Relaxed point defects in Ba2Ge5Si3O18 (P-6)

Each is one defect in a periodic cell, named by the atoms that it adds and removes. Nearby atoms may have rearranged, and its site needn't be the most stable one. Unless it was free, the lattice is the bulk crystal's, which may come from another functional.

One Ge vacancy (Ba6Ge14O54Si9, charge -4), loosely relaxed in r2SCAN:
83
Lattice="0 0 9.7628 10.0387 5.7958 0 0 11.5916 0" pbc="T T T"
Ge 6.256 5.933 0.011
O 7.921 6.523 0.016
O 5.078 7.275 0.008
Ge 8.463 8.238 0
O 7.124 9.392 0.018
Ge 2.186 9.632 0.006
Ge 5.17 13.635 0.002
O 2.629 8.414 1.342
O 2.543 10.867 1.346
O 1.539 3.806 1.449
O 9.218 10.95 1.437
O 8.179 15.618 1.433
O 5.707 5.138 1.465
O 5.996 14.051 1.51
O 9.186 8.265 1.581
O 5.001 9.651 1.582
Ba 3.132 5.983 2.135
Ba 0.13 11.619 2.226
Ba 6.712 11.577 2.293
Ge 6.639 3.869 2.513
Ge 3.335 9.676 2.509
Ge 10.029 9.65 2.506
O 0.807 5.217 3.546
O 7.465 5.24 3.52
O 4.134 11.04 3.542
O 7.473 14.094 3.533
O 0.728 2.472 3.561
O 5.091 3.901 3.574
O 4.047 8.272 3.566
O 1.744 9.706 3.573
O 8.452 9.73 3.568
Si 1.629 2.379 4.881
Si 4.541 3.19 4.896
O 2.905 3.396 4.881
Si 0.44 6.037 4.882
Si 7.121 6.051 4.863
O 5.598 6.653 4.863
O 1.447 7.343 4.872
O 8.13 7.361 4.87
Si 4.963 8.165 4.878
Si 1.215 8.975 4.89
Si 7.896 8.983 4.875
O 6.252 9.198 4.877
Si 3.782 11.847 4.881
O 2.247 12.439 4.889
O 8.956 12.45 4.887
O 4.785 13.153 4.891
Si 8.335 13.988 4.877
O 9.621 14.996 4.892
O 0.724 2.477 6.198
O 5.058 3.887 6.242
O 0.808 5.223 6.221
O 7.45 5.234 6.202
O 4.053 8.253 6.197
O 1.743 9.668 6.228
O 8.451 9.731 6.183
O 4.132 11.022 6.208
O 7.435 14.095 6.196
Ge 6.648 3.882 7.244
Ge 10.019 9.649 7.254
Ge 3.354 9.663 7.262
Ba 6.713 11.598 7.45
Ba 0.161 11.624 7.523
Ba 3.145 5.961 7.636
O 9.165 8.26 8.172
O 5.04 9.641 8.152
O 1.52 3.809 8.317
O 5.741 5.159 8.298
O 9.204 10.945 8.323
O 6.065 14.077 8.303
O 8.229 15.62 8.263
O 2.563 10.858 8.423
O 2.687 8.408 8.459
O 3.629 2.918 9.737
Ge 8.799 14.866 9.74
O 1.016 1.287 9.757
Ge 1.844 2.796 9.762
O 1.534 6.29 9.756
Ge 5.368 9.049 9.755
O 0.378 9.806 9.755
Ge 9.902 11.73 9.757
O 5.446 11.923 9.751
O 8.718 13.115 9.755

One interstitial O atom (Ba6Ge15O55Si9, charge -2), loosely relaxed in r2SCAN:
85
Lattice="0 0 9.7628 10.0387 5.7958 0 0 11.5916 0" pbc="T T T"
Ge 2.095 3.019 0.147
Ge 6.246 5.936 0.098
Ge 8.463 8.238 0.1
Ge 5.363 9.008 0.099
Ge 3.024 11.894 0.147
Ge 4.912 14.057 0.144
O 7.881 6.559 0.416
O 5.084 7.28 0.418
O 7.107 9.345 0.415
O 3.344 13.521 1.159
O 5.652 4.841 1.332
O 9.709 8.267 1.334
O 4.712 10.07 1.333
O 2.579 8.387 1.382
O 9.318 10.957 1.378
O 8.179 15.423 1.384
O 1.746 4.038 1.594
O 2.318 11.082 1.593
O 5.973 13.852 1.588
Ba 9.925 5.753 2.433
Ba 3.363 5.915 2.43
Ba 6.786 11.512 2.429
Ge 0.14 3.921 2.503
Ge 3.226 9.753 2.505
Ge 6.669 15.301 2.503
O 7.435 5.195 3.374
O 4.131 8.346 3.37
O 8.508 9.636 3.37
O 0.774 5.305 3.619
O 1.712 9.613 3.625
O 7.547 14.059 3.623
O 0.75 2.561 3.691
O 5.182 3.859 3.685
O 4.098 10.963 3.69
O 5.575 6.679 4.649
O 8.156 7.282 4.645
O 6.344 9.215 4.647
Si 7.078 6.025 4.707
Si 5.025 8.241 4.705
Si 7.971 8.911 4.704
Si 1.669 2.415 4.993
Si 4.601 3.139 4.991
O 2.97 3.418 4.986
Si 0.424 6.03 5.01
Si 1.257 8.943 5.013
Si 3.762 11.829 4.994
O 2.244 12.455 4.984
O 4.818 13.103 4.989
Si 8.355 14.003 5.011
O 1.471 7.314 5.066
O 8.945 12.455 5.07
O 9.659 15.004 5.065
O 4.18 8.37 6.046
O 8.505 9.576 6.046
O 7.39 5.233 6.05
O 0.77 5.146 6.31
O 1.845 9.681 6.317
O 7.421 14.147 6.313
O 0.867 2.486 6.399
O 5.067 3.803 6.393
O 4.101 11.096 6.398
Ge 6.682 4.037 7.301
Ge 3.5 9.576 7.3
Ge 9.889 9.565 7.3
Ba 3.191 5.608 7.449
Ba 6.607 11.817 7.45
Ba 0.232 11.551 7.451
O 5.868 5.499 8.21
O 2.882 8.086 8.215
O 9.029 8.131 8.211
O 5.173 9.549 8.21
O 8.912 10.851 8.211
O 8.28 15.837 8.22
O 1.064 4.063 8.761
O 2.638 10.479 8.761
O 6.325 14.426 8.752
O 1.662 1.358 9.233
O 3.689 3.671 9.23
O 4.68 12.347 9.232
O 1.286 6.669 9.537
O 0.275 9.369 9.529
O 8.48 12.939 9.534
Ge 1.789 8.463 9.57
Ge 9.783 11.607 9.569
Ge 8.512 14.701 9.573

One interstitial O atom (Ba6Ge15O55Si9, charge -1, atomic moments summing to 0.9 μB), loosely relaxed in r2SCAN:
85
Lattice="0 0 9.7628 10.0387 5.7958 0 0 11.5916 0" pbc="T T T"
Ge 2.083 3.133 0.133
Ge 6.253 5.938 0.093
Ge 8.465 8.241 0.105
Ge 5.362 9.002 0.074
Ge 3.103 11.764 0.14
Ge 4.953 14.068 0.061
O 7.893 6.556 0.399
O 5.086 7.279 0.395
O 7.101 9.345 0.39
O 5.645 4.857 1.334
O 9.713 8.264 1.339
O 4.686 10.094 1.281
O 3.374 13.507 1.258
O 2.615 8.374 1.391
O 9.294 10.923 1.385
O 8.131 15.425 1.383
O 1.753 4.052 1.61
O 2.324 11.066 1.583
O 5.866 13.872 1.592
Ba 6.8 11.501 2.435
Ge 0.13 3.905 2.518
Ba 9.914 5.746 2.472
Ba 3.367 5.932 2.477
Ge 3.24 9.748 2.515
Ge 6.632 15.328 2.514
O 7.42 5.2 3.391
O 4.158 8.362 3.383
O 8.502 9.627 3.391
O 0.774 5.286 3.615
O 1.725 9.625 3.616
O 7.498 14.052 3.599
O 0.754 2.548 3.683
O 5.146 3.869 3.67
O 4.109 10.99 3.651
Si 7.087 6.03 4.731
O 5.579 6.678 4.684
O 8.158 7.287 4.674
Si 5.029 8.236 4.733
Si 7.965 8.914 4.732
O 6.339 9.218 4.695
Si 1.667 2.413 4.992
Si 4.595 3.143 4.988
O 2.965 3.419 4.999
Si 0.411 6.03 4.991
O 1.46 7.313 5.029
Si 1.242 8.941 4.989
Si 3.761 11.83 4.971
O 2.241 12.453 4.98
O 8.93 12.453 5.017
O 4.814 13.107 4.989
Si 8.341 14.002 4.971
O 9.645 15.002 4.999
O 7.436 5.235 6.067
O 4.148 8.33 6.058
O 8.49 9.597 6.071
O 0.758 5.161 6.301
O 1.817 9.671 6.303
O 7.427 14.145 6.287
O 0.858 2.486 6.392
O 5.086 3.825 6.368
O 4.098 11.066 6.355
Ge 6.706 4.025 7.282
Ge 3.47 9.566 7.277
Ge 9.896 9.584 7.29
Ba 3.221 5.639 7.394
Ba 0.224 11.559 7.446
Ba 6.612 11.776 7.38
O 5.889 5.47 8.211
O 2.833 8.099 8.226
O 9.084 8.144 8.233
O 5.134 9.559 8.197
O 8.93 10.87 8.223
O 8.307 15.788 8.22
O 1.103 4.083 8.714
O 2.602 10.528 8.686
O 6.32 14.383 8.685
O 4.69 12.345 9.239
O 3.705 3.671 9.25
O 1.813 1.407 9.387
O 1.267 6.644 9.602
Ge 1.773 8.401 9.612
O 0.298 9.375 9.615
Ge 9.739 11.629 9.603
O 8.457 12.948 9.608
Ge 8.561 14.71 9.599

One interstitial Ba atom (Ba7Ge15O54Si9, charge +2), loosely relaxed in r2SCAN:
85
Lattice="0 0 9.7628 10.0387 5.7958 0 0 11.5916 0" pbc="T T T"
Ge 6.142 5.982 0.001
O 1.275 6.406 0.022
O 7.692 6.797 0.007
O 4.914 7.281 0.013
Ge 1.786 8.12 -0.001
Ge 8.408 8.456 0.023
Ge 5.275 9.006 0.004
O 7.007 9.517 0.003
Ba 0.002 11.588 0.014
O 8.331 12.896 0.018
Ge 5.165 14.108 0.006
Ge 8.551 14.64 -0.001
O 9.43 8.141 1.445
O 4.789 9.902 1.418
O 9.107 10.75 1.39
O 2.356 10.941 1.426
O 6.17 14.076 1.43
O 8.29 15.667 1.425
O 1.588 3.977 1.496
O 5.784 5.155 1.487
O 2.671 8.229 1.491
Ge 0.019 3.81 2.516
Ge 6.721 3.892 2.517
Ba 3.344 5.796 2.538
Ge 3.301 9.672 2.515
Ba 6.697 11.586 2.462
Ba 0 0.002 3.153
O 5.156 3.855 3.543
O 0.753 5.206 3.52
O 4.121 8.335 3.537
O 8.477 9.609 3.532
O 4.082 11.043 3.532
O 7.519 14.124 3.536
O 0.812 2.495 3.579
O 7.471 5.251 3.557
O 1.753 9.643 3.561
Si 1.728 2.46 4.898
Si 4.644 3.144 4.885
O 3.01 3.453 4.893
Si 0.404 5.994 4.872
Si 7.042 6.058 4.878
O 5.542 6.671 4.878
O 1.489 7.255 4.876
O 8.165 7.293 4.876
Si 4.992 8.241 4.879
Si 1.27 8.861 4.879
Si 7.935 8.937 4.881
O 6.311 9.214 4.878
Si 3.775 11.839 4.886
O 8.942 12.445 4.883
O 2.236 12.463 4.891
O 4.827 13.108 4.885
Si 8.369 13.99 4.886
O 9.679 15.011 4.882
O 0.815 2.484 6.22
O 5.162 3.849 6.229
O 0.764 5.182 6.206
O 7.476 5.251 6.198
O 4.124 8.331 6.223
O 1.754 9.634 6.202
O 8.471 9.595 6.239
O 4.082 11.039 6.238
O 7.529 14.124 6.242
Ba 0.002 11.583 6.616
Ba 3.347 5.791 7.205
Ge 3.302 9.66 7.249
Ge 0.013 3.823 7.251
Ge 6.727 3.9 7.251
Ba 6.689 11.59 7.305
O 1.58 4.01 8.274
O 5.788 5.175 8.266
O 2.673 8.212 8.27
O 4.789 9.892 8.347
O 9.113 10.818 8.321
O 2.354 10.92 8.345
O 8.293 15.684 8.344
O 9.438 8.18 8.366
O 6.193 14.093 8.36
O 2.044 1.528 9.742
Ge 2.113 3.278 9.757
O 3.852 3.693 9.758
O 0.306 9.054 9.751
Ge 3.123 11.672 9.76
Ge 9.64 11.652 9.758
O 4.744 12.352 9.755

One interstitial Ge atom (Ba6Ge16O54Si9, charge +4), loosely relaxed in r2SCAN:
85
Lattice="0 0 9.7628 10.0387 5.7958 0 0 11.5916 0" pbc="T T T"
O 1.669 1.413 0.008
Ge 1.874 3.166 0.001
O 3.654 3.502 0.004
Ge 6.216 6.345 0.005
O 7.903 6.676 0.018
O 4.886 7.421 0.002
O 7.084 9.44 0.001
Ge 9.706 11.627 0.001
O 4.514 12.108 0.005
Ge 4.781 13.798 0.009
Ge 6.693 15.453 0.001
O 8.127 15.512 1.246
O 5.918 5.066 1.263
O 6.031 14.181 1.273
O 1.517 4.066 1.444
O 9.45 8.269 1.438
O 2.756 8.213 1.511
O 4.883 9.871 1.509
O 2.383 10.877 1.503
O 9.12 10.905 1.468
Ge 0.003 3.872 2.537
Ba 0.085 0.097 2.551
Ba 3.227 5.829 2.569
Ge 3.341 9.657 2.571
Ba 6.722 11.465 2.571
Ge 6.686 15.449 2.718
O 0.811 2.515 3.526
O 5.094 3.88 3.547
O 0.776 5.23 3.547
O 7.504 5.237 3.526
O 4.149 8.295 3.548
O 1.754 9.642 3.545
O 8.475 9.643 3.541
O 4.118 11.044 3.54
O 7.483 14.063 3.535
Si 1.669 2.425 4.873
Si 4.546 3.139 4.889
O 2.948 3.465 4.888
Si 0.41 6.025 4.885
Si 7.14 6.082 4.87
O 5.622 6.648 4.87
O 1.464 7.296 4.883
O 8.222 7.303 4.868
Si 5.034 8.208 4.877
Si 1.247 8.922 4.88
Si 7.961 8.931 4.878
O 6.333 9.208 4.873
Si 3.758 11.844 4.876
O 8.908 12.41 4.882
O 2.242 12.469 4.878
O 4.815 13.134 4.877
Si 8.392 13.956 4.881
O 9.641 14.988 4.886
O 0.791 2.509 6.206
O 5.093 3.871 6.236
O 0.763 5.232 6.227
O 7.501 5.241 6.215
O 4.161 8.29 6.214
O 1.765 9.639 6.211
O 8.465 9.637 6.221
O 4.129 11.038 6.206
O 7.477 14.062 6.224
Ge 6.697 15.457 7.043
Ba 0.094 0.083 7.178
Ge -0.001 3.852 7.219
Ba 3.22 5.825 7.201
Ge 3.352 9.658 7.185
Ba 6.732 11.469 7.2
O 4.892 9.875 8.248
O 2.395 10.89 8.243
O 1.522 4.031 8.3
O 2.772 8.219 8.251
O 9.436 8.232 8.295
O 9.117 10.851 8.325
O 5.923 5.072 8.503
O 6.036 14.18 8.512
O 8.123 15.525 8.485
O 1.288 6.53 9.748
O 0.64 9.442 9.746
O 8.524 12.999 9.73
Ge 9.081 14.624 9.74
Ge 1.943 8.186 9.758
Ge 8.501 8.386 9.75
Ge 5.323 9.178 9.76
Ge 2.774 11.609 9.759

One interstitial Ge atom (Ba6Ge16O54Si9, charge +2), loosely relaxed in r2SCAN:
85
Lattice="0 0 9.7628 10.0387 5.7958 0 0 11.5916 0" pbc="T T T"
Ge 2.058 3.164 0.041
Ge 6.079 5.986 0.031
Ge 1.705 8.227 0.018
Ge 9.106 5.393 0.053
O 1.328 6.471 0.232
O 4.871 7.267 0.219
Ge 8.514 8.52 0.207
Ge 3.069 11.664 0.169
Ge 8.419 14.416 0.208
O 4.67 12.495 0.266
O 6.931 9.331 0.387
O 8.484 12.674 0.359
O 9.258 10.25 0.945
O 4.41 10.079 1.027
O 6.553 14.313 1.001
O 8.493 15.789 1.473
O 5.889 5.225 1.591
O 9.446 7.911 1.6
O 2.38 8.423 1.624
O 1.701 3.661 1.683
O 2.259 11.165 1.659
Ba 6.69 11.523 2.25
Ba 3.255 5.889 2.412
Ge 0.028 3.688 2.533
Ge 3.268 9.789 2.536
Ge 6.758 3.915 2.564
Ba 0.12 11.628 3.152
O 5.127 3.57 3.33
O 0.58 5.305 3.321
O 4.32 8.428 3.322
O 8.372 9.637 3.367
O 7.588 14.055 3.413
O 4.222 11.153 3.48
O 7.483 5.059 3.79
O 0.633 2.621 3.902
O 2.023 9.8 3.891
Si 4.668 3.139 4.814
Si 0.394 6.008 4.769
O 5.597 6.683 4.823
O 1.504 7.254 4.766
O 8.169 7.313 4.782
Si 5.019 8.24 4.769
Si 7.943 8.938 4.764
Si 8.42 14.045 4.819
O 9.751 15.002 4.764
O 3.048 3.499 4.856
O 6.32 9.237 4.912
Si 3.785 11.847 4.875
O 2.276 12.542 4.911
O 8.943 12.476 4.939
Si 1.754 2.531 5.036
Si 7.106 6.066 4.991
Si 1.32 8.869 4.988
O 4.844 13.118 5.06
O 5.266 4.049 6
O 0.861 5.111 6.03
O 3.99 8.269 6.015
O 8.569 9.629 6.062
O 3.993 10.962 6.193
O 7.592 14.294 6.175
O 7.529 5.436 6.428
O 1.071 2.585 6.503
O 1.67 9.449 6.453
Ba 6.678 11.588 6.965
Ba 3.298 5.785 7.148
Ge 6.689 3.973 7.21
Ge 9.998 9.712 7.221
Ba 0.466 11.736 7.187
Ge 3.378 9.54 7.261
O 9.133 11.18 8.007
O 5.092 9.595 8.063
O 5.976 14.042 8.078
O 5.651 5.132 8.331
O 2.845 8.134 8.433
O 9.24 8.401 8.366
O 2.609 10.721 8.516
O 1.271 4.261 8.637
O 8.013 15.67 8.698
O 1.993 1.467 9.372
O 0.144 8.989 9.479
Ge 9.832 11.509 9.583
Ge 5.151 14.154 9.618
O 3.793 3.692 9.729
Ge 5.241 8.976 9.688
O 7.717 6.707 9.752

O in place of one Si atom (Ba6Ge15O55Si8, charge -2), loosely relaxed in r2SCAN:
84
Lattice="0 0 9.7628 10.0387 5.7958 0 0 11.5916 0" pbc="T T T"
Ge 2.006 3.187 0
O 3.761 3.569 0.024
O 7.963 6.517 0.031
Ge 8.504 8.212 0.015
Ge 2.926 11.711 0.024
O 4.579 12.348 0.021
Ge 5.141 14.054 0.022
O 5.114 7.236 0.072
O 7.131 9.332 0.061
O 5.848 5.029 1.416
O 4.87 9.854 1.418
O 9.104 10.926 1.447
O 6.158 13.985 1.437
O 1.531 3.991 1.476
O 2.752 8.215 1.462
O 9.43 8.225 1.503
O 2.409 10.892 1.473
O 8.353 15.571 1.506
Ge 3.354 9.656 2.541
Ge 10.002 9.695 2.546
Ba 6.625 11.573 2.523
Ge 6.773 15.408 2.527
Ba 3.398 5.707 2.587
Ba 0.15 11.617 2.784
O 5.229 3.756 3.502
O 7.522 5.219 3.538
O 0.73 5.274 3.5
O 4.193 8.286 3.505
O 1.79 9.492 3.526
O 8.397 9.718 3.542
O 4.076 11.062 3.566
O 7.556 14.043 3.555
O 0.611 2.507 3.681
O 1.271 2.951 4.889
Si 4.421 3.385 4.864
O 3.224 4.441 4.852
Si 0.45 5.999 4.893
Si 7.142 6.033 4.867
O 5.627 6.645 4.862
O 1.512 7.252 4.911
O 8.144 7.346 4.856
Si 5.034 8.188 4.858
Si 1.296 8.874 4.912
Si 7.913 8.968 4.878
O 6.287 9.233 4.857
O 1.837 11.862 4.904
Si 3.423 11.852 4.883
O 8.969 12.424 4.913
O 4.144 13.348 4.871
Si 8.414 13.969 4.904
O 9.704 14.981 4.91
O 0.56 2.478 6.07
O 5.215 3.772 6.23
O 7.528 5.227 6.197
O 4.177 8.288 6.2
O 8.368 9.697 6.233
O 4.103 11.07 6.19
O 0.718 5.242 6.271
O 1.799 9.483 6.301
O 7.554 14.069 6.253
Ba 0.175 11.593 7.047
Ba 3.358 5.711 7.122
Ge 3.412 9.66 7.221
Ge 9.985 9.66 7.22
Ge 6.734 15.454 7.233
Ba 6.66 11.627 7.251
O 1.536 3.948 8.265
O 5.811 5.147 8.266
O 9.4 8.198 8.27
O 4.991 9.805 8.262
O 2.491 10.884 8.319
O 9.091 10.867 8.338
O 6.104 14.047 8.335
O 8.266 15.655 8.309
O 2.884 8.227 8.352
O 1.258 6.515 9.711
Ge 1.839 8.217 9.745
O 0.477 9.336 9.671
O 8.451 13.07 9.706
O 1.726 1.443 9.76
Ge 6.311 5.91 9.751
Ge 5.377 8.974 9.755
Ge 9.627 11.733 9.754
Ge 8.765 14.814 9.752

O in place of one Ge atom (Ba6Ge14O55Si9, charge -2), loosely relaxed in r2SCAN:
84
Lattice="0 0 9.7628 10.0387 5.7958 0 0 11.5916 0" pbc="T T T"
O 1.269 6.554 0.023
O 5.076 7.34 0
Ge 5.364 9.106 0.007
O 0.377 9.369 0.017
O 3.226 11.07 0.007
Ge 9.649 11.76 0.005
O 5.49 12.003 0.004
O 8.423 13.069 0.005
Ge 5.191 13.714 0.002
Ge 8.655 14.807 0.001
O 2.474 10.809 1.238
O 1.506 3.937 1.404
O 5.761 5.204 1.472
O 2.711 8.213 1.453
O 9.162 10.99 1.485
O 6.058 14.129 1.484
O 8.229 15.675 1.452
O 9.21 8.319 1.556
O 4.982 9.696 1.597
Ba 0.109 0.093 2.198
Ba 3.3 5.75 2.399
Ba 6.676 11.663 2.374
Ge 6.68 3.924 2.52
Ge 3.372 9.63 2.503
Ge 10.03 9.693 2.522
O 0.772 2.523 3.541
O 0.821 5.262 3.544
O 7.489 5.284 3.534
O 1.77 9.719 3.512
O 4.081 11.044 3.539
O 5.098 3.91 3.554
O 4.077 8.264 3.566
O 8.468 9.762 3.575
O 7.486 14.158 3.552
Si 1.645 2.42 4.881
Si 4.582 3.174 4.881
O 2.944 3.431 4.888
Si 0.448 6.091 4.875
Si 7.155 6.089 4.881
O 5.616 6.668 4.883
O 1.481 7.385 4.875
O 8.155 7.399 4.883
Si 5.001 8.192 4.875
Si 1.251 9.017 4.876
Si 7.916 9.02 4.882
O 6.27 9.236 4.876
Si 3.751 11.848 4.892
O 2.235 12.474 4.885
O 8.976 12.509 4.871
O 4.795 13.137 4.884
Si 8.374 14.051 4.88
O 9.665 15.061 4.878
O 0.761 2.527 6.213
O 5.11 3.902 6.208
O 0.816 5.264 6.209
O 7.494 5.277 6.223
O 4.078 8.273 6.182
O 1.767 9.724 6.24
O 8.459 9.766 6.192
O 7.495 14.147 6.216
O 4.07 11.058 6.256
Ge 6.691 3.917 7.244
Ge 10.027 9.699 7.238
Ba 3.312 5.729 7.327
Ge 3.36 9.616 7.26
Ba 6.671 11.652 7.403
Ba 0.113 0.099 7.554
O 9.211 8.326 8.206
O 4.958 9.684 8.182
O 1.51 3.94 8.349
O 5.769 5.2 8.289
O 2.675 8.167 8.258
O 9.171 11.002 8.278
O 6.07 14.127 8.288
O 8.245 15.669 8.304
O 2.434 10.734 8.565
Ge 1.767 8.285 9.747
O 1.11 1.328 9.754
Ge 1.863 2.876 9.758
O 3.652 3.02 9.757
Ge 6.253 6.005 9.762
O 7.928 6.578 9.762
Ge 8.432 8.302 9.762
O 7.109 9.474 9.755

O in place of one Ge atom (Ba6Ge14O55Si9, charge -4), loosely relaxed in r2SCAN:
84
Lattice="0 0 9.7628 10.0387 5.7958 0 0 11.5916 0" pbc="T T T"
Ge 8.319 8.429 0.045
Ge 9.75 11.786 0.025
O 1.286 1.296 0.109
O 3.064 9.972 0.142
O 5.433 12.077 0.081
O 3.716 3.084 0.183
O 1.338 6.621 0.202
Ge 1.858 8.468 0.158
O 0.32 9.402 0.261
Ge 8.533 14.826 0.297
O 8.548 13.05 0.441
O 6.458 14.521 0.973
O 9.096 10.623 1.191
O 1.474 3.838 1.441
O 2.855 10.726 1.359
O 5.8 5.465 1.576
O 9.083 8.127 1.614
O 5.174 9.474 1.669
O 8.328 15.931 1.675
O 2.628 8.13 1.752
Ba 0.434 11.624 2.234
Ba 6.741 11.618 2.239
Ba 3.183 5.709 2.354
Ge 6.678 4.065 2.511
Ge 9.95 9.549 2.487
Ge 3.56 9.547 2.617
O 5.003 3.737 3.314
O 0.65 5.23 3.41
O 4.264 11.179 3.364
O 7.347 14.103 3.44
O 0.715 2.508 3.621
O 8.385 9.697 3.587
O 4.288 8.227 3.672
O 2.014 9.795 3.68
O 7.266 5.193 3.838
O 9.638 14.983 4.448
O 1.438 7.325 4.659
Si 8.329 14.044 4.723
Si 4.608 3.192 4.794
O 2.964 3.45 4.846
Si 0.391 6.059 4.77
Si 1.201 8.96 4.783
Si 3.837 11.853 4.763
O 2.321 12.496 4.751
O 8.912 12.482 4.792
Si 1.679 2.411 4.91
O 4.836 13.169 4.941
O 8.143 7.37 4.977
Si 7.931 8.99 4.962
Si 7.109 6.092 5.135
Si 4.991 8.248 5.107
O 6.306 9.244 5.141
O 5.611 6.731 5.304
O 4.192 10.802 5.884
O 5.25 4.04 5.991
O 0.861 5.252 6.09
O 7.595 14.239 6.13
O 3.849 8.301 6.221
O 1.446 9.543 6.231
O 8.559 9.735 6.24
O 0.85 2.532 6.279
O 7.561 5.339 6.483
Ge 3.127 9.811 7.196
Ge 6.701 3.872 7.261
Ge 0.091 3.975 7.277
Ba 6.581 11.503 7.346
Ba 3.316 5.956 7.388
Ba 0.116 11.653 7.736
O 2.5 11.332 7.762
O 5.837 14.002 7.988
O 4.838 9.734 8.062
O 9.313 11.244 8.177
O 2.451 8.298 8.261
O 1.654 4.01 8.357
O 5.665 5.022 8.405
O 9.414 8.517 8.443
O 8.153 15.448 8.467
O 7.764 6.727 9.502
O 6.931 9.485 9.544
O 4.881 7.355 9.557
Ge 5.224 13.786 9.639
Ge 6.136 6.089 9.724
Ge 5.079 9.19 9.701
Ge 1.921 2.881 9.752

O in place of one Ge atom (Ba6Ge14O55Si9, charge -6), loosely relaxed in r2SCAN:
84
Lattice="0 0 9.7628 10.0387 5.7958 0 0 11.5916 0" pbc="T T T"
Ge 1.883 2.939 0.017
Ge 6.477 6.278 0.009
Ge 8.155 8.049 0.024
Ge 5.151 9.073 0.024
O 4.727 7.299 0.062
O 6.959 9.527 0.112
Ge 5.129 13.845 0.083
O 5.844 5.16 1.319
O 9.279 8.372 1.407
O 9.234 11.079 1.445
O 8.205 15.386 1.404
O 1.601 3.93 1.483
O 2.46 8.308 1.555
O 4.867 9.696 1.65
O 5.773 14.086 1.716
O 2.584 11.349 2.019
Ba 0.175 11.65 2.097
Ba 3.38 5.939 2.205
Ba 6.563 11.535 2.263
Ge 6.686 3.921 2.473
Ge 10.028 9.709 2.464
Ge 3.191 9.8 2.553
O 7.567 5.327 3.355
O 0.784 5.303 3.541
O 3.953 8.236 3.489
O 8.453 9.76 3.5
O 0.718 2.563 3.605
O 1.526 9.564 3.555
O 7.499 14.184 3.598
O 5.193 4.07 3.71
O 4.231 10.772 3.897
Si 7.146 6.078 4.71
O 5.63 6.691 4.656
Si 4.974 8.206 4.708
O 6.28 9.202 4.72
O 8.156 7.379 4.814
Si 7.909 8.998 4.806
O 4.792 13.192 4.791
Si 1.641 2.418 4.907
Si 4.574 3.223 4.925
O 2.931 3.448 4.888
Si 0.411 6.045 4.924
O 2.289 12.499 4.927
O 8.916 12.451 4.946
Si 1.158 8.973 4.971
Si 3.806 11.864 4.965
Si 8.279 13.988 4.981
O 1.41 7.345 5.06
O 9.574 14.966 5.18
O 7.385 5.172 5.991
O 4.148 8.26 6.071
O 8.419 9.706 6.146
O 1.873 9.818 6.134
O 0.774 5.143 6.204
O 7.281 14.049 6.243
O 0.786 2.481 6.277
O 5.001 3.809 6.379
O 4.155 11.221 6.399
Ge 3.45 9.584 7.157
Ge 6.686 4.005 7.261
Ge 9.94 9.626 7.284
Ba 3.33 5.745 7.568
Ba 6.636 11.631 7.583
Ba 0.247 11.682 7.683
O 2.519 8.141 7.998
O 8.39 15.616 8.017
O 5.08 9.504 8.067
O 5.952 5.426 8.241
O 9.14 11.008 8.24
O 9.095 8.301 8.257
O 1.4 4 8.425
O 2.734 10.733 8.427
O 6.309 14.386 8.634
O 3.671 3.261 9.597
Ge 1.899 8.475 9.65
O 0.375 9.426 9.619
O 3.024 9.99 9.634
O 8.488 13.08 9.591
Ge 8.648 14.851 9.574
O 1.396 1.319 9.669
O 8.512 6.137 9.747
O 1.336 6.638 9.688
Ge 9.734 11.795 9.692
O 5.246 12.127 9.709

O in place of one Ge atom (Ba6Ge14O55Si9, charge -1, atomic moments summing to 0.9 μB), loosely relaxed in r2SCAN:
84
Lattice="0 0 9.7628 10.0387 5.7958 0 0 11.5916 0" pbc="T T T"
O 1.278 6.537 0.029
Ge 8.422 8.318 0.002
Ge 5.352 9.05 0.008
O 0.39 9.382 0.022
O 3.242 10.817 0.006
Ge 9.647 11.751 0.005
O 5.278 12.048 0.002
O 8.43 13.07 0.011
Ge 5.15 13.79 0.002
Ge 8.661 14.811 0.002
O 2.499 10.872 1.184
O 1.489 3.958 1.401
O 8.233 15.677 1.45
O 5.769 5.195 1.476
O 2.701 8.259 1.457
O 9.219 8.324 1.546
O 9.144 10.985 1.48
O 6.064 14.123 1.474
O 4.958 9.704 1.578
Ba 0.044 0.122 2.227
Ba 3.302 5.71 2.384
Ba 6.673 11.671 2.372
Ge 6.687 3.918 2.522
Ge 10.027 9.702 2.527
Ge 3.403 9.591 2.564
O 0.775 2.531 3.54
O 0.822 5.272 3.538
O 7.509 5.277 3.531
O 1.787 9.727 3.51
O 4.079 11.035 3.538
O 5.105 3.901 3.551
O 4.101 8.223 3.572
O 8.467 9.76 3.575
O 7.489 14.155 3.551
Si 1.646 2.427 4.881
Si 4.588 3.169 4.881
O 2.95 3.43 4.891
Si 0.454 6.099 4.872
Si 7.177 6.075 4.882
O 5.635 6.637 4.891
O 1.489 7.395 4.876
O 8.172 7.391 4.885
Si 5.031 8.155 4.878
Si 1.251 9.022 4.876
Si 7.925 9.013 4.884
O 6.277 9.217 4.877
Si 3.747 11.853 4.89
O 2.234 12.475 4.885
O 8.983 12.515 4.867
O 4.799 13.128 4.879
Si 8.379 14.052 4.88
O 9.67 15.072 4.875
O 0.757 2.534 6.212
O 5.123 3.889 6.21
O 0.817 5.271 6.205
O 7.52 5.266 6.224
O 4.098 8.235 6.181
O 1.785 9.738 6.236
O 8.453 9.762 6.2
O 7.504 14.14 6.22
O 4.071 11.05 6.253
Ge 6.702 3.91 7.241
Ge 3.39 9.586 7.2
Ge 10.026 9.712 7.231
Ba 3.318 5.699 7.343
Ba 6.667 11.66 7.408
Ba 0.043 0.136 7.522
O 9.229 8.339 8.227
O 4.931 9.693 8.203
O 1.499 3.964 8.344
O 5.781 5.191 8.282
O 2.653 8.231 8.264
O 9.161 11.011 8.274
O 6.084 14.123 8.304
O 8.255 15.668 8.304
O 2.466 10.829 8.604
O 1.189 1.326 9.753
Ge 1.858 2.914 9.753
O 3.647 3.14 9.756
Ge 6.258 5.981 9.761
O 7.917 6.594 9.759
O 5.048 7.3 9.76
Ge 1.744 8.258 9.758
O 7.082 9.474 9.752
